Relaxed surfaces of Y2Ru5B4 (Fmmm)

Miller indices refer to the conventional cell with roughly a = 5.5 Å, b = 9.5 Å, c = 11.5 Å. A slab's termination, or an adsorbate's site, needn't be the most stable one. Unless it was free, the lattice is the bulk crystal's, which may come from another functional.

A (010) slab with N added as an adsorbate (B16NRu20Y8), relaxed in RPBE with the first 25 atoms held:
45
Lattice="5.5342 0 0 0 11.5884 0 0 0 24.9275" pbc="T T F"
Ru 2.767 5.794 6.338
Y 0 4.178 6.73
Y 0 7.411 6.73
B 2.767 4.336 7.807
B 2.767 7.253 7.807
B 0 1.468 8.305
B 0 10.12 8.305
Ru 1.421 2.887 8.757
Ru 4.113 2.887 8.757
Ru 1.426 5.794 8.844
Ru 4.109 5.794 8.844
Ru 1.421 8.701 8.757
Ru 4.113 8.701 8.757
Ru 1.379 0 8.918
Ru 4.155 0 8.918
B 0 4.245 9.594
B 0 7.344 9.594
B 2.767 1.539 9.655
B 2.767 10.049 9.655
Y 0 1.663 11.191
Y 2.767 4.132 11.236
Ru 0 5.794 11.152
Y 2.767 7.457 11.236
Y 0 9.926 11.191
Ru 2.767 0 11.276
B 0.007 4.25 12.778
B 0.007 7.338 12.778
B 2.737 1.545 12.858
B 2.737 10.044 12.858
Ru 1.399 5.794 13.485
Ru 4.154 5.794 13.521
Ru 1.326 0 13.567
Ru 4.181 0 13.582
Ru 4.169 2.913 13.635
Ru 4.169 8.675 13.635
Ru 1.341 2.901 13.696
Ru 1.341 8.687 13.696
B 2.764 4.326 14.128
B 2.764 7.262 14.128
B 5.495 1.483 14.599
B 5.495 10.105 14.599
Y 2.877 1.605 15.866
Y 2.877 9.984 15.866
Ru 0.104 0 16.04
N 1.7 0 16.958
